Relaxed surfaces of Y2ThNi2 (C2/m)

Miller indices refer to the conventional cell with roughly a = 13.4 Å, b = 3.7 Å, c = 9.7 Å, beta = 105.0°. A slab's termination, or an adsorbate's site, needn't be the most stable one. Unless it was free, the lattice is the bulk crystal's, which may come from another functional.

A (001) slab (8 Ni, 4 Th and 8 Y atoms), relaxed in r2SCAN:
20
Lattice="3.6481 0 0 -1.8241 6.7323 0 0 0 31.7643" pbc="T T F"
Th 1.825 5.785 8.018
Y 1.827 2.238 8.092
Ni 0.002 4.065 9.096
Ni 0.001 6.674 9.818
Y 0 1.746 11.129
Y 1.824 4.927 11.325
Ni 1.824 0.058 12.607
Ni 1.825 2.617 13.331
Y 0.001 4.486 14.323
Th 0 0.992 14.618
Th 1.824 2.941 17.146
Y -0.001 6.179 17.441
Ni 0 1.315 18.433
Ni 0 3.874 19.157
Y 1.824 5.737 20.439
Y 1.824 2.186 20.635
Ni -0.001 3.991 21.946
Ni -0.002 6.6 22.669
Y -0.003 1.694 23.672
Th 1.823 4.879 23.746

A (20-3) slab (16 Ni, 8 Th and 16 Y atoms), relaxed in r2SCAN:
40
Lattice="3.6481 0 0 1.8241 19.7362 0 0 0 30.2244" pbc="T T F"
Th 3.649 11.761 8
Ni 1.825 13.17 9.331
Y 3.649 15.365 9.486
Ni 1.825 10.608 9.723
Y 3.65 8.57 9.784
Y 3.648 18.959 10.734
Ni 1.824 17.036 11.052
Th 1.825 5.683 11.272
Y 3.649 12.239 11.345
Ni 1.825 14.494 11.541
Ni 3.649 7.266 12.446
Y 1.825 2.413 12.68
Y 1.825 9.398 12.815
Ni 3.649 4.601 12.93
Th 3.648 16.209 12.917
Th 1.824 19.16 13.935
Y 1.824 13.233 14.176
Ni 3.648 11.159 14.31
Y 1.825 6.411 14.648
Ni 3.649 8.597 14.968
Ni 1.824 1.203 15.256
Y 3.647 3.389 15.577
Ni 3.648 18.377 15.914
Y 1.824 16.304 16.048
Th 1.824 10.376 16.289
Ni 1.823 5.199 17.294
Th 3.648 13.327 17.308
Y 3.647 0.402 17.41
Y 3.647 7.387 17.544
Ni 1.823 2.534 17.778
Ni 1.824 15.043 18.683
Y 3.647 17.298 18.88
Th 3.647 4.117 18.952
Ni 1.824 12.5 19.172
Y 3.648 10.577 19.491
Y 1.822 1.23 20.441
Ni 1.823 18.928 20.501
Y 3.648 14.171 20.739
Ni 1.823 16.367 20.894
Th 3.647 17.775 22.225

A (10-1) slab (12 Ni, 6 Th and 12 Y atoms), relaxed in r2SCAN:
30
Lattice="3.6481 0 0 0 14.1632 0 0 0 28.297" pbc="T T F"
Th 0 11.611 7.987
Y 0 1.348 8.585
Ni 1.824 13.315 8.92
Y 0 5.196 9.024
Ni 1.824 3.37 9.727
Ni 1.824 10.885 9.898
Y 0 8.762 10.264
Ni 1.824 0.988 10.754
Y 0 12.917 11.072
Th 0 3.002 11.715
Th 1.824 6.114 12.15
Y 1.824 10.349 12.939
Ni 0 8.148 13.102
Y 1.824 0.323 13.566
Ni 0 12.445 14.085
Ni 0 5.743 14.212
Y 1.824 3.701 14.731
Ni 0 10.04 15.195
Y 1.824 7.839 15.358
Th 1.824 12.073 16.147
Th 0 1.023 16.582
Y 0 5.27 17.224
Ni 1.824 3.037 17.543
Y 0 9.426 18.033
Ni 1.824 7.303 18.399
Ni 1.824 0.654 18.57
Y 0 12.991 19.273
Ni 1.824 4.872 19.376
Y 0 2.676 19.712
Th 0 6.577 20.31

A (20-1) slab (12 Ni, 6 Th and 12 Y atoms), relaxed in r2SCAN:
30
Lattice="3.6481 0 0 1.8241 10.1154 0 0 0 33.9398" pbc="T T F"
Y 3.649 4.284 7.864
Y 3.648 0.611 9.187
Ni 1.825 2.963 9.257
Th 1.824 6.606 10.217
Ni 3.648 8.84 10.383
Ni 1.824 1.251 11.232
Th 3.649 3.574 11.205
Ni 3.648 7.087 12.264
Y 1.824 9.42 12.422
Y 1.823 5.562 13.67
Y 1.824 1.944 14.015
Y 3.648 8.136 15.341
Ni 3.648 0.345 15.386
Ni 1.824 6.204 16.494
Th 3.648 3.967 16.557
Th 1.824 0.914 17.383
Ni 1.824 8.793 17.445
Ni 1.824 4.536 18.554
Y 3.648 6.86 18.598
Y 3.648 2.937 19.925
Y 1.825 9.434 20.27
Y 1.824 5.577 21.518
Ni 3.649 7.91 21.676
Th 1.823 1.307 22.735
Ni 3.648 3.63 22.708
Ni 3.649 6.156 23.557
Th 1.824 8.39 23.723
Ni 3.648 1.918 24.683
Y 1.824 4.27 24.753
Y 1.823 0.597 26.076
